Relaxed structures from a DFT study of MeSH adsorbed on α-cristobalite SiO2(101) with 4.9 single silanols per nm²

They can include metastable forms and reference structures, such as a clean host or a free molecule. Learned potentials proposed many of the starting structures, and made any amorphous part.

A slab (CH20O64SSi32), relaxed in r2SCAN+rVV10 with the first 40 atoms held:
118
Lattice="12.8567 0 0 -2.0524 12.6918 0 0 0 29" pbc="T T F"
H 7.08 2.814 5
H 3.353 5.987 5
H -0.375 9.16 5
H 8.755 12.333 5
H 1.73 0.184 5.474
H 10.859 3.357 5.474
H 7.132 6.53 5.474
H 3.405 9.703 5.474
O 5.86 1.102 6.332
O 2.133 4.275 6.332
O 11.262 7.448 6.332
O 7.535 10.621 6.332
Si 6.589 2.542 6.355
Si 2.862 5.715 6.355
Si -0.866 8.888 6.355
Si 8.264 12.061 6.355
Si 2.254 0.294 6.843
O 9.267 0.518 6.773
Si 11.383 3.467 6.843
O 5.539 3.691 6.773
Si 7.656 6.64 6.843
O 1.812 6.864 6.773
Si 3.929 9.813 6.843
O 10.941 10.037 6.773
O 0 2.816 6.898
O 9.129 5.989 6.898
O 5.402 9.162 6.898
O 1.675 12.335 6.898
Si 5.232 0.017 7.345
O 2.383 1.84 7.29
Si 1.505 3.19 7.345
O 11.512 5.013 7.29
Si 10.634 6.363 7.345
O 7.785 8.186 7.29
Si 6.907 9.536 7.345
O 4.058 11.358 7.29
O 7.806 2.577 7.414
O 4.078 5.75 7.414
O 0.351 8.923 7.414
O 9.48 12.096 7.414
Si 5.375 4.891 7.85
Si 1.649 8.065 7.849
Si 9.105 1.718 7.854
O 10.407 2.674 7.863
O 6.679 5.844 7.866
O 2.954 9.017 7.865
Si 10.782 11.24 7.852
O -0.773 12.196 7.862
O 5.268 0.663 8.821
O 1.544 3.839 8.819
O 10.637 6.986 8.836
O 6.931 10.152 8.835
O 5.152 4.312 9.342
O 1.431 7.491 9.342
O 8.915 1.146 9.353
O 10.612 10.678 9.356
O 0.074 2.168 10.203
O 1.808 11.652 10.226
Si 4.613 0.393 10.264
Si 0.865 3.58 10.251
O 9.187 5.359 10.303
Si 9.992 6.766 10.299
O 5.487 8.513 10.305
Si 6.29 9.92 10.294
O 3.57 1.578 10.607
O -0.149 4.784 10.592
O 9.004 7.993 10.648
O 5.276 11.137 10.614
Si 9.399 1.361 10.886
Si 5.648 4.497 10.87
Si 1.937 7.676 10.866
Si -1.752 10.9 10.885
O 3.402 7.023 11.05
O 10.875 0.751 11.116
O 7.114 3.862 11.066
O -0.28 10.286 11.124
O 9.509 2.926 11.263
O 5.765 6.053 11.283
O 2.081 9.233 11.267
O -1.636 12.469 11.259
O 5.771 0.43 11.393
Si 12.417 1.141 11.353
O 2.023 3.576 11.384
Si 8.638 4.282 11.388
O 11.169 6.751 11.409
Si 4.933 7.437 11.38
O 7.452 9.944 11.413
Si 1.272 10.627 11.37
Si 3.338 2.706 11.743
O 8.36 0.57 11.844
O 4.607 3.709 11.836
Si -0.365 5.891 11.758
O 0.9 6.9 11.835
Si 8.802 9.127 11.798
O 10.059 10.138 11.843
Si 5.041 12.262 11.756
O -0.231 1.863 12.804
O 5.131 8.116 12.842
O 1.508 11.321 12.828
O 8.699 4.902 12.885
H 0.659 1.798 13.174
O 2.998 1.999 13.172
H -0.486 4.194 13.207
O -0.609 5.151 13.183
H 9.554 5.168 13.239
H 2.766 5.523 13.222
H 2.415 11.282 13.163
O 4.682 11.548 13.175
H 3.344 1.111 13.319
O 8.676 8.484 13.275
H 5.128 10.72 13.381
H 7.889 7.963 13.454
H 4.932 7.514 13.595
H 5.162 4.91 14.2
C 2.818 5.375 14.297
H 2.566 4.349 14.556
H 2.117 6.052 14.781
S 4.467 5.793 14.938

A slab (CH20O64SSi32), relaxed in r2SCAN+rVV10 with the first 40 atoms held:
118
Lattice="12.8567 0 0 -2.0524 12.6918 0 0 0 29" pbc="T T F"
H 7.08 2.814 5
H 3.353 5.987 5
H -0.375 9.16 5
H 8.755 12.333 5
H 1.73 0.184 5.474
H 10.859 3.357 5.474
H 7.132 6.53 5.474
H 3.405 9.703 5.474
O 5.86 1.102 6.332
O 2.133 4.275 6.332
O 11.262 7.448 6.332
O 7.535 10.621 6.332
Si 6.589 2.542 6.355
Si 2.862 5.715 6.355
Si -0.866 8.888 6.355
Si 8.264 12.061 6.355
Si 2.254 0.294 6.843
O 9.267 0.518 6.773
Si 11.383 3.467 6.843
O 5.539 3.691 6.773
Si 7.656 6.64 6.843
O 1.812 6.864 6.773
Si 3.929 9.813 6.843
O 10.941 10.037 6.773
O 0 2.816 6.898
O 9.129 5.989 6.898
O 5.402 9.162 6.898
O 1.675 12.335 6.898
Si 5.232 0.017 7.345
O 2.383 1.84 7.29
Si 1.505 3.19 7.345
O 11.512 5.013 7.29
Si 10.634 6.363 7.345
O 7.785 8.186 7.29
Si 6.907 9.536 7.345
O 4.058 11.358 7.29
O 7.806 2.577 7.414
O 4.078 5.75 7.414
O 0.351 8.923 7.414
O 9.48 12.096 7.414
Si 9.106 1.72 7.852
O 10.408 2.675 7.863
Si 5.378 4.891 7.852
O 6.679 5.848 7.863
Si 1.649 8.064 7.852
O 2.953 9.019 7.864
Si 10.781 11.238 7.852
O -0.776 12.195 7.864
O 5.248 0.665 8.819
O 1.523 3.834 8.824
O 10.663 7.013 8.818
O 6.901 10.168 8.834
O 5.193 4.301 9.344
O 1.445 7.483 9.344
O 8.924 1.155 9.355
O 10.601 10.66 9.352
O 9.181 5.363 10.219
O 1.743 11.701 10.246
Si 4.577 0.428 10.261
O 0.07 2.184 10.255
Si 0.854 3.602 10.267
Si 9.978 6.772 10.251
O 5.453 8.554 10.313
Si 6.246 9.965 10.295
O 3.556 1.638 10.586
O -0.165 4.81 10.598
O 8.963 7.986 10.575
O 5.262 11.195 10.641
Si 9.397 1.388 10.886
Si 5.663 4.531 10.879
Si 1.929 7.695 10.876
Si 11.079 10.876 10.885
O 7.136 3.926 11.141
O 3.39 7.06 11.105
O -0.307 10.275 11.148
O 10.863 0.767 11.151
O 9.527 2.956 11.247
O 5.781 6.101 11.22
O 2.064 9.262 11.235
O -1.677 12.443 11.256
O 5.736 0.465 11.384
Si 12.414 1.134 11.384
O 2.012 3.625 11.396
Si 8.679 4.324 11.365
O 11.128 6.79 11.388
Si 4.925 7.461 11.396
O 7.435 9.977 11.4
Si 1.246 10.644 11.38
Si 3.336 2.757 11.739
Si -0.402 5.934 11.743
Si 8.75 9.098 11.731
O 8.345 0.629 11.85
O 4.609 3.75 11.829
O 0.866 6.932 11.832
O 10.023 10.091 11.832
Si 5.013 12.325 11.785
O 8.912 5.024 12.821
O 1.488 11.306 12.847
O -0.212 1.79 12.86
O 5.069 8.045 12.899
H 0.701 1.77 13.179
O 2.981 2.035 13.156
H 9.82 4.982 13.157
O -0.763 5.219 13.161
H 5.961 8.207 13.223
O 8.436 8.363 13.154
H 2.387 11.239 13.2
O 4.661 11.682 13.222
H 8.286 11.872 13.217
H 8.73 7.451 13.259
H 3.419 1.201 13.356
H -0.333 4.383 13.365
H 5.379 11.35 13.803
C 8.359 11.982 14.295
H 10.203 0.325 14.557
H 9.356 11.716 14.639
H 7.534 9.78 14.687
S 7.11 10.972 15.144

A slab (CH20O64SSi32), relaxed in r2SCAN+rVV10 with the first 40 atoms held:
118
Lattice="12.8567 0 0 -2.0524 12.6918 0 0 0 29" pbc="T T F"
H 7.08 2.814 5
H 3.353 5.987 5
H -0.375 9.16 5
H 8.755 12.333 5
H 1.73 0.184 5.474
H 10.859 3.357 5.474
H 7.132 6.53 5.474
H 3.405 9.703 5.474
O 5.86 1.102 6.332
O 2.133 4.275 6.332
O 11.262 7.448 6.332
O 7.535 10.621 6.332
Si 6.589 2.542 6.355
Si 2.862 5.715 6.355
Si -0.866 8.888 6.355
Si 8.264 12.061 6.355
Si 2.254 0.294 6.843
O 9.267 0.518 6.773
Si 11.383 3.467 6.843
O 5.539 3.691 6.773
Si 7.656 6.64 6.843
O 1.812 6.864 6.773
Si 3.929 9.813 6.843
O 10.941 10.037 6.773
O 0 2.816 6.898
O 9.129 5.989 6.898
O 5.402 9.162 6.898
O 1.675 12.335 6.898
Si 5.232 0.017 7.345
O 2.383 1.84 7.29
Si 1.505 3.19 7.345
O 11.512 5.013 7.29
Si 10.634 6.363 7.345
O 7.785 8.186 7.29
Si 6.907 9.536 7.345
O 4.058 11.358 7.29
O 7.806 2.577 7.414
O 4.078 5.75 7.414
O 0.351 8.923 7.414
O 9.48 12.096 7.414
Si 9.104 1.719 7.849
Si 10.777 11.237 7.85
O 10.409 2.671 7.865
Si 5.38 4.894 7.852
O 6.681 5.85 7.862
Si 1.65 8.065 7.854
O 2.953 9.02 7.863
O -0.775 12.19 7.866
O 5.236 0.639 8.836
O 1.529 3.807 8.834
O 10.67 7.01 8.821
O 6.946 10.185 8.819
O 8.886 1.145 9.342
O 10.553 10.658 9.342
O 5.21 4.332 9.356
O 1.461 7.492 9.353
O 9.262 5.307 10.225
O 5.476 8.516 10.203
Si 4.591 0.421 10.3
O 0.086 2.167 10.304
Si 0.888 3.575 10.293
Si 10.015 6.739 10.263
Si 6.267 9.927 10.252
O 1.732 11.706 10.305
O 3.604 1.649 10.648
O -0.126 4.792 10.613
O 8.972 7.925 10.605
O 5.254 11.132 10.593
Si 9.393 1.331 10.866
Si 5.703 4.555 10.885
Si 1.944 7.707 10.886
Si 11.05 10.842 10.87
O 10.858 0.679 11.051
O 7.175 3.941 11.124
O 3.42 7.097 11.117
O -0.34 10.207 11.064
O 9.537 2.889 11.266
O 5.818 6.124 11.258
O 2.055 9.273 11.262
O -1.689 12.398 11.283
O 5.768 0.406 11.41
Si 12.389 1.092 11.379
O 2.051 3.6 11.412
Si 8.727 4.282 11.37
O 11.172 6.777 11.392
Si 4.962 7.487 11.353
O 7.426 9.923 11.384
Si 1.183 10.628 11.389
Si 8.74 9.053 11.742
O 8.356 0.556 11.835
Si 3.4 2.783 11.797
O 4.657 3.793 11.843
Si -0.362 5.917 11.755
O 0.905 6.917 11.843
O 10.009 10.054 11.836
Si 5.038 12.239 11.759
O -0.266 1.771 12.842
O 8.963 4.976 12.827
O 5.172 8.209 12.804
O 1.241 11.245 12.886
H 9.871 4.938 13.161
O -0.721 5.202 13.174
H 6.063 8.145 13.174
O 8.4 8.344 13.171
H 4.917 10.541 13.208
H 2.094 11.518 13.24
O 4.797 11.499 13.184
H 8.194 11.88 13.215
O 3.271 2.139 13.274
H 8.746 7.456 13.317
H -0.275 4.373 13.379
H 2.476 1.632 13.456
H 12.396 1.168 13.595
H 10.583 11.263 14.208
C 8.24 11.731 14.291
H 7.985 10.706 14.547
H 7.535 12.408 14.771
S 9.885 12.146 14.942
